Relaxed structures: NiAl(110) on CaF2(111) (fluorite structure)

The metal film is strained to fit the substrate, and the learned potential PET-MAD placed it. DFT then relaxed the substrate's upper half and the film's two nearest planes, with the rest of the film rigid.

The substrate's slab alone (24 Ca and 48 F atoms), relaxed in r2SCAN+rVV10:
72
Lattice="0 6.6334 0 -15.3192 0 0 0 0 27.7131" pbc="T T F"
F -15.315 2.212 5.5
F -11.485 2.212 5.5
F -7.655 2.212 5.5
F -3.825 2.212 5.5
F -13.4 5.528 5.5
F -9.57 5.528 5.5
F -5.74 5.528 5.5
F -1.91 5.528 5.5
Ca -13.403 1.104 6.313
Ca -9.573 1.104 6.313
Ca -5.743 1.104 6.313
Ca -1.914 1.104 6.313
Ca -11.488 4.42 6.313
Ca -7.658 4.42 6.313
Ca -3.829 4.42 6.313
Ca 0.001 4.42 6.313
F -15.317 0 7.116
F -11.487 0 7.116
F -7.657 0 7.116
F -3.827 0 7.116
F -13.402 3.316 7.116
F -9.572 3.316 7.116
F -5.742 3.316 7.116
F -1.913 3.316 7.116
F -13.404 1.105 8.659
F -9.574 1.105 8.659
F -5.744 1.105 8.659
F -1.914 1.105 8.659
F -11.489 4.422 8.659
F -7.659 4.422 8.659
F -3.829 4.422 8.659
F 0.001 4.422 8.659
Ca -11.489 0 9.454
Ca -7.66 0 9.454
Ca -3.83 0 9.454
Ca 0 0 9.454
Ca -13.404 3.317 9.454
Ca -9.575 3.317 9.454
Ca -5.745 3.317 9.454
Ca -1.915 3.317 9.454
F -11.49 2.211 10.252
F -7.66 2.211 10.252
F -3.83 2.211 10.252
F 0 2.211 10.252
F -13.404 5.528 10.252
F -9.575 5.528 10.252
F -5.745 5.528 10.252
F -1.915 5.528 10.252
F -13.406 3.314 11.797
F -9.576 3.314 11.797
F -5.746 3.314 11.797
F -1.917 3.314 11.797
F -11.491 6.631 11.797
F -7.661 6.631 11.797
F -3.832 6.631 11.797
F -0.002 6.631 11.797
Ca -11.494 2.21 12.597
Ca -7.664 2.21 12.597
Ca -3.834 2.21 12.597
Ca -0.004 2.21 12.597
Ca -13.409 5.526 12.597
Ca -9.579 5.526 12.597
Ca -5.749 5.526 12.597
Ca -1.919 5.526 12.597
F -13.408 1.103 13.413
F -9.578 1.103 13.413
F -5.748 1.103 13.413
F -1.919 1.103 13.413
F -11.493 4.42 13.413
F -7.663 4.42 13.413
F -3.833 4.42 13.413
F -0.004 4.42 13.413

The strained film alone (36 Al and 36 Ni atoms), relaxed in r2SCAN+rVV10:
72
Lattice="0 6.6334 0 -15.3192 0 0 0 0 27.7131" pbc="T T F"
Al -11.835 1.872 15.502
Al -6.728 1.872 15.502
Al -1.622 1.872 15.502
Al -13.537 4.083 15.502
Al -8.43 4.083 15.502
Al -3.324 4.083 15.502
Al -15.239 6.294 15.502
Al -10.133 6.294 15.502
Al -5.026 6.294 15.502
Ni -14.388 1.872 15.704
Ni -9.281 1.872 15.704
Ni -4.175 1.872 15.704
Ni -10.983 4.083 15.704
Ni -5.877 4.083 15.704
Ni -0.771 4.083 15.704
Ni -12.686 6.294 15.704
Ni -7.579 6.294 15.704
Ni -2.473 6.294 15.704
Al -13.537 0.766 17.634
Al -8.431 0.766 17.634
Al -3.324 0.766 17.634
Al -15.239 2.977 17.634
Al -10.133 2.977 17.634
Al -5.027 2.977 17.634
Al -11.835 5.188 17.634
Al -6.729 5.188 17.634
Al -1.622 5.188 17.634
Ni -10.984 0.766 17.65
Ni -5.878 0.766 17.65
Ni -0.771 0.766 17.65
Ni -12.686 2.977 17.65
Ni -7.58 2.977 17.65
Ni -2.473 2.977 17.65
Ni -14.388 5.188 17.65
Ni -9.282 5.188 17.65
Ni -4.176 5.188 17.65
Ni -14.388 1.871 19.671
Al -11.835 1.871 19.671
Ni -9.282 1.871 19.671
Al -6.729 1.871 19.671
Ni -4.176 1.871 19.671
Al -1.622 1.871 19.671
Al -13.537 4.082 19.671
Ni -10.984 4.082 19.671
Al -8.431 4.082 19.671
Ni -5.878 4.082 19.671
Al -3.325 4.082 19.671
Ni -0.771 4.082 19.671
Al -15.239 6.293 19.671
Ni -12.686 6.293 19.671
Al -10.133 6.293 19.671
Ni -7.58 6.293 19.671
Al -5.027 6.293 19.671
Ni -2.473 6.293 19.671
Al -13.537 0.765 21.692
Ni -10.984 0.765 21.692
Al -8.431 0.765 21.692
Ni -5.878 0.765 21.692
Al -3.324 0.765 21.692
Ni -0.771 0.765 21.692
Al -15.239 2.977 21.692
Ni -12.686 2.976 21.692
Al -10.133 2.977 21.692
Ni -7.58 2.976 21.692
Al -5.027 2.977 21.692
Ni -2.473 2.976 21.692
Ni -14.388 5.188 21.692
Al -11.835 5.188 21.692
Ni -9.282 5.188 21.692
Al -6.729 5.188 21.692
Ni -4.176 5.188 21.692
Al -1.622 5.188 21.692
